Relaxed structures: Pm-3m NbIr3(111) on R-3m Pt3Te4(0001)

4 cells of NbIr3(111) on 7 of Pt3Te4(0001), with [1-10] along [41-50]; the film is strained by −3.8% and −3.8% in the plane and +1.7% along its normal. The learned potential PET-MAD placed the film on the substrate, for up to three pairs of terminations. DFT then relaxed up to 6 Å on each side of the interface, with the rest of the substrate held and the rest of the film rigid, and the same atoms of each slab alone.

The interface (72 Ir, 24 Nb, 21 Pt and 28 Te atoms), relaxed in r2SCAN+rVV10:
145
Lattice="-1.9985 10.3844 0 -7.9939 -6.923 0 0 0 38.4" pbc="T T F"
Te -8.005 -4.62 7.565
Te -6.007 -1.158 7.565
Te -2.01 -1.158 7.565
Te -8.005 2.303 7.565
Te -4.008 2.303 7.565
Te -6.007 5.765 7.565
Te -2.01 5.765 7.565
Pt -8.005 -2.314 8.969
Pt -4.008 -2.314 8.969
Pt -6.007 1.148 8.969
Pt -2.01 1.148 8.969
Pt -8.005 4.609 8.969
Pt -4.008 4.609 8.969
Pt -2.01 8.071 8.969
Te -6.007 -3.465 10.355
Te -8.005 -0.003 10.355
Te -4.008 -0.003 10.355
Te -0.011 -0.003 10.355
Te -6.007 3.458 10.355
Te -2.01 3.458 10.355
Te -4.008 6.92 10.355
Te -8.001 -4.61 13.049
Te -5.999 -1.157 13.021
Te -8.021 2.312 13.017
Te -4.002 2.33 13.029
Te -2.037 -1.103 13.113
Te -6.024 5.734 13.113
Te -1.952 5.776 13.11
Pt -6.012 1.163 14.21
Pt -7.961 -2.335 14.297
Pt -4.03 -2.315 14.281
Pt -2.004 1.21 14.3
Pt -8.044 4.599 14.297
Pt -3.981 4.613 14.281
Pt -2.015 8.108 14.275
Pt -7.975 0 15.685
Pt -4.023 0.045 15.687
Pt -6.025 3.438 15.694
Pt -4.006 6.932 15.684
Pt -5.987 -3.504 15.77
Pt -0.049 0.019 15.761
Pt -1.966 3.501 15.768
Te -5.957 -1.173 16.901
Te -8.05 2.284 16.897
Te -3.999 2.373 16.899
Te -2.183 -1.192 17.064
Te -5.868 5.651 17.055
Te -1.972 5.952 17.065
Te -7.995 -4.602 17.252
Ir -5.527 -1.452 19.446
Ir -8.465 2.032 19.44
Ir -3.981 2.836 19.443
Ir -6.978 -5.769 19.516
Nb -5.006 -4.015 19.523
Ir -7.509 -3.181 19.518
Ir -2.996 -2.321 19.482
Ir -8.005 -0.596 19.542
Nb -0.955 -0.588 19.521
Ir -3.484 0.263 19.548
Ir -1.493 1.985 19.516
Ir -6.485 3.753 19.542
Nb -2.016 4.572 19.517
Ir -4.489 5.466 19.486
Ir -2.494 7.204 19.493
Nb -5.992 1.142 19.563
Nb -7.992 -4.633 21.676
Nb -3.994 -1.176 21.66
Nb -8.995 0.56 21.661
Nb -4.991 4.027 21.661
Ir -3.484 8.348 21.746
Ir -5.99 -2.892 21.796
Ir -8.497 -2.041 21.776
Ir -6.493 -0.299 21.765
Ir -1.992 0.558 21.777
Ir -4.502 1.422 21.764
Ir -6.987 2.288 21.762
Ir -9.485 3.151 21.795
Ir -2.504 3.156 21.791
Ir -7.494 4.893 21.772
Ir -3.001 5.742 21.752
Ir -5.5 6.629 21.757
Ir -6.493 -4.345 24.041
Ir -4.494 -2.611 24.039
Ir -2.5 -0.886 24.026
Ir -4.994 -0.022 24.034
Ir -7.497 0.853 24.035
Ir -0.5 0.851 24.042
Ir -5.489 2.582 24.035
Ir -0.996 3.446 24.041
Ir -3.497 4.311 24.036
Ir -5.99 5.174 24.027
Ir -1.499 6.047 24.026
Ir -1.997 8.636 24.038
Nb -6.994 -1.745 24.088
Nb -2.995 1.714 24.088
Nb -7.992 3.447 24.088
Nb -3.995 6.907 24.087
Ir -6.994 -5.788 26.328
Nb -4.995 -4.057 26.328
Ir -7.494 -3.192 26.328
Ir -2.997 -2.326 26.328
Ir -5.495 -1.461 26.328
Ir -7.993 -0.596 26.328
Nb -0.999 -0.596 26.328
Ir -3.497 0.27 26.328
Nb -5.995 1.135 26.328
Ir -8.493 2 26.328
Ir -1.498 2 26.328
Ir -3.996 2.866 26.328
Ir -6.494 3.731 26.328
Nb -1.998 4.596 26.328
Ir -4.496 5.462 26.328
Ir -2.497 7.193 26.328
Nb -7.996 -4.634 28.649
Ir -5.996 -2.904 28.601
Ir -8.491 -2.038 28.6
Nb -3.999 -1.173 28.649
Ir -6.496 -0.309 28.601
Nb -8.995 0.558 28.649
Ir -1.999 0.557 28.601
Ir -4.495 1.423 28.6
Ir -6.995 2.288 28.601
Ir -9.491 3.154 28.6
Ir -2.499 3.152 28.601
Nb -4.998 4.02 28.649
Ir -7.495 4.883 28.601
Ir -2.998 5.75 28.601
Ir -5.494 6.615 28.6
Ir -3.498 8.345 28.601
Ir -6.516 -4.354 30.824
Ir -4.487 -2.6 30.826
Ir -2.519 -0.892 30.824
Ir -4.984 -0.038 30.825
Ir -7.515 0.838 30.824
Ir -0.49 0.862 30.826
Ir -5.487 2.593 30.826
Ir -0.987 3.423 30.825
Ir -3.518 4.3 30.824
Ir -5.983 5.154 30.825
Ir -1.489 6.054 30.826
Ir -1.986 8.616 30.825
Nb -6.992 -1.752 30.869
Nb -2.995 1.709 30.869
Nb -7.991 3.44 30.869
Nb -3.994 6.901 30.869

The strained slab of Pm-3m NbIr3(111) alone (72 Ir and 24 Nb atoms), relaxed in r2SCAN+rVV10:
96
Lattice="-1.9985 10.3844 0 -7.9939 -6.923 0 0 0 25.6" pbc="T T F"
Ir -7.007 -5.764 7.104
Nb -4.994 -4.038 7.126
Ir -7.501 -3.2 7.11
Ir -3.01 -2.302 7.104
Ir -5.478 -1.447 7.104
Ir -8.006 -0.572 7.104
Nb -0.997 -0.577 7.126
Ir -3.504 0.262 7.11
Nb -5.993 1.154 7.126
Ir -8.5 1.993 7.11
Ir -1.481 2.014 7.104
Ir -4.009 2.89 7.104
Ir -6.478 3.745 7.104
Nb -1.996 4.615 7.126
Ir -4.503 5.454 7.11
Ir -2.481 7.206 7.104
Nb -7.997 -4.632 9.244
Nb -4 -1.17 9.244
Nb -8.996 0.56 9.244
Nb -4.999 4.022 9.244
Ir -5.998 -2.898 9.381
Ir -8.496 -2.033 9.381
Ir -6.498 -0.305 9.385
Ir -2.001 0.563 9.381
Ir -4.499 1.428 9.381
Ir -6.997 2.294 9.381
Ir -9.495 3.159 9.381
Ir -2.501 3.157 9.385
Ir -7.498 4.887 9.385
Ir -3 5.756 9.381
Ir -5.498 6.621 9.381
Ir -3.501 8.349 9.385
Ir -6.5 -4.338 11.633
Ir -4.497 -2.603 11.633
Ir -2.502 -0.876 11.633
Ir -4.996 -0.012 11.633
Ir -7.499 0.855 11.633
Ir -0.5 0.858 11.633
Ir -5.496 2.589 11.633
Ir -0.999 3.449 11.633
Ir -3.502 4.316 11.633
Ir -5.995 5.18 11.633
Ir -1.499 6.05 11.633
Ir -1.998 8.641 11.633
Nb -6.996 -1.74 11.671
Nb -2.999 1.722 11.671
Nb -7.995 3.452 11.671
Nb -3.998 6.914 11.671
Ir -6.997 -5.782 13.927
Nb -4.999 -4.052 13.927
Ir -7.497 -3.186 13.927
Ir -3.001 -2.321 13.927
Ir -5.499 -1.456 13.927
Ir -7.997 -0.59 13.927
Nb -1.002 -0.59 13.927
Ir -3.5 0.275 13.927
Nb -5.998 1.141 13.927
Ir -8.496 2.006 13.927
Ir -1.502 2.006 13.927
Ir -4 2.871 13.927
Ir -6.498 3.737 13.927
Nb -2.001 4.602 13.927
Ir -4.499 5.467 13.927
Ir -2.501 7.198 13.927
Nb -7.999 -4.628 16.248
Ir -5.999 -2.898 16.2
Ir -8.495 -2.033 16.199
Nb -4.002 -1.167 16.248
Ir -6.499 -0.303 16.201
Nb -8.998 0.564 16.248
Ir -2.002 0.563 16.2
Ir -4.498 1.429 16.199
Ir -6.998 2.294 16.2
Ir -9.494 3.159 16.199
Ir -2.502 3.158 16.201
Nb -5.001 4.025 16.248
Ir -7.498 4.889 16.201
Ir -3.001 5.755 16.2
Ir -5.497 6.621 16.199
Ir -3.501 8.35 16.201
Ir -6.519 -4.348 18.424
Ir -4.491 -2.594 18.426
Ir -2.522 -0.887 18.424
Ir -4.987 -0.033 18.425
Ir -7.518 0.844 18.424
Ir -0.494 0.867 18.426
Ir -5.49 2.598 18.426
Ir -0.99 3.429 18.425
Ir -3.521 4.306 18.424
Ir -5.986 5.16 18.425
Ir -1.493 6.06 18.426
Ir -1.989 8.621 18.425
Nb -6.995 -1.747 18.469
Nb -2.998 1.715 18.469
Nb -7.995 3.446 18.469
Nb -3.998 6.907 18.469

The interface (72 Ir, 24 Nb, 21 Pt and 28 Te atoms), relaxed in r2SCAN+rVV10:
145
Lattice="-1.9985 10.3844 0 -7.9939 -6.923 0 0 0 38.4" pbc="T T F"
Te -7.992 -4.618 7.609
Te -5.994 -1.156 7.609
Te -1.997 -1.156 7.609
Te -7.992 2.305 7.609
Te -3.995 2.305 7.609
Te -5.994 5.767 7.609
Te -1.997 5.767 7.609
Pt -7.992 -2.31 8.813
Pt -3.995 -2.31 8.813
Pt -5.993 1.151 8.813
Pt -1.996 1.151 8.813
Pt -7.992 4.613 8.813
Pt -3.995 4.613 8.813
Pt -1.996 8.074 8.813
Pt -5.992 -3.463 10.286
Pt -7.99 -0.001 10.286
Pt -3.993 -0.001 10.286
Pt -9.989 3.46 10.286
Pt -5.992 3.46 10.286
Pt -1.995 3.46 10.286
Pt -3.993 6.922 10.286
Te -7.989 -4.615 11.515
Te -5.991 -1.153 11.515
Te -1.994 -1.153 11.515
Te -7.989 2.308 11.515
Te -3.992 2.308 11.515
Te -5.991 5.77 11.515
Te -1.994 5.77 11.515
Te -7.988 -2.316 14.111
Te -4.019 -2.283 14.116
Te -7.972 4.643 14.108
Te -1.999 8.087 14.069
Te -5.96 1.167 14.185
Te -2.016 1.188 14.178
Te -4.007 4.592 14.178
Pt -5.993 -3.45 15.495
Pt -8.008 0.014 15.49
Pt -4.016 -0.006 15.549
Pt -9.981 3.461 15.487
Pt -5.998 3.507 15.543
Pt -1.968 3.459 15.54
Pt -3.987 6.944 15.486
Te -7.987 2.356 16.845
Te -1.968 5.755 16.845
Te -2.024 -1.162 16.851
Te -7.846 -4.733 17.017
Te -6.187 -1.206 17.028
Te -5.955 5.974 17.024
Te -3.994 2.315 17.193
Ir -6.485 -4.903 19.433
Ir -4.487 -3.162 19.436
Ir -6.994 -2.301 19.429
Ir -2.471 -1.415 19.4
Ir -7.984 2.86 19.393
Ir -1.52 5.501 19.387
Nb -4.953 -0.563 19.506
Ir -7.479 0.291 19.511
Ir -0.491 0.305 19.499
Ir -2.973 1.169 19.454
Ir -5.492 2.004 19.455
Nb -1.009 2.923 19.514
Ir -3.509 3.773 19.465
Nb -6.005 4.595 19.51
Ir -3.998 6.349 19.508
Nb -1.992 8.089 19.544
Nb -7.99 -1.151 21.617
Nb -3.989 2.314 21.611
Nb -8.984 4.046 21.614
Nb -4.991 7.507 21.619
Ir -7.49 -3.732 21.706
Ir -5.479 -2.015 21.702
Ir -5.981 0.583 21.745
Ir -8.489 1.445 21.73
Ir -4.492 4.902 21.748
Ir -6.995 5.77 21.704
Ir -2.493 6.643 21.733
Ir -2.987 9.24 21.727
Ir -3.486 -0.285 21.757
Ir -1.496 1.455 21.754
Ir -6.494 3.178 21.755
Ir -1.99 4.051 21.758
Ir -7.982 -5.187 23.99
Nb -5.988 -3.454 24.049
Ir -8.483 -2.587 24.002
Ir -3.99 -1.727 23.998
Ir -6.492 -0.862 23.985
Ir -8.986 0.001 23.994
Ir -4.493 0.876 24.002
Ir -9.48 2.607 23.994
Ir -2.492 2.6 23.998
Ir -4.987 3.469 23.999
Ir -7.49 4.335 23.995
Ir -5.489 6.07 23.989
Ir -3.495 7.799 23.995
Nb -1.99 0.008 24.058
Nb -6.988 1.738 24.057
Nb -2.992 5.201 24.057
Ir -6.489 -4.899 26.29
Ir -4.49 -3.168 26.29
Ir -6.988 -2.302 26.29
Ir -2.492 -1.437 26.29
Nb -4.99 -0.572 26.29
Ir -7.488 0.294 26.29
Ir -0.493 0.294 26.29
Ir -2.991 1.159 26.29
Ir -5.489 2.024 26.29
Ir -7.987 2.89 26.29
Nb -0.993 2.89 26.29
Ir -3.491 3.755 26.29
Nb -5.989 4.621 26.29
Ir -1.492 5.486 26.29
Ir -3.99 6.351 26.29
Nb -1.992 8.082 26.29
Ir -7.486 -3.745 28.561
Ir -5.491 -2.016 28.563
Nb -7.99 -1.148 28.61
Ir -3.489 -0.284 28.561
Ir -5.99 0.581 28.563
Ir -8.486 1.447 28.561
Ir -1.494 1.446 28.563
Nb -3.993 2.313 28.61
Ir -6.49 3.177 28.563
Nb -8.989 4.044 28.61
Ir -1.993 4.043 28.563
Ir -4.489 4.909 28.561
Ir -6.989 5.774 28.563
Ir -2.493 6.638 28.563
Nb -4.992 7.505 28.61
Ir -2.992 9.235 28.563
Ir -7.976 -5.206 30.787
Nb -5.987 -3.459 30.831
Ir -8.478 -2.576 30.788
Ir -3.978 -1.745 30.787
Ir -6.51 -0.868 30.786
Ir -8.975 -0.014 30.787
Nb -1.99 0.003 30.831
Ir -4.481 0.886 30.788
Nb -6.986 1.733 30.831
Ir -9.478 2.617 30.788
Ir -2.513 2.593 30.786
Ir -4.978 3.447 30.787
Ir -7.509 4.324 30.786
Nb -2.989 5.195 30.831
Ir -5.481 6.078 30.788
Ir -3.512 7.786 30.786
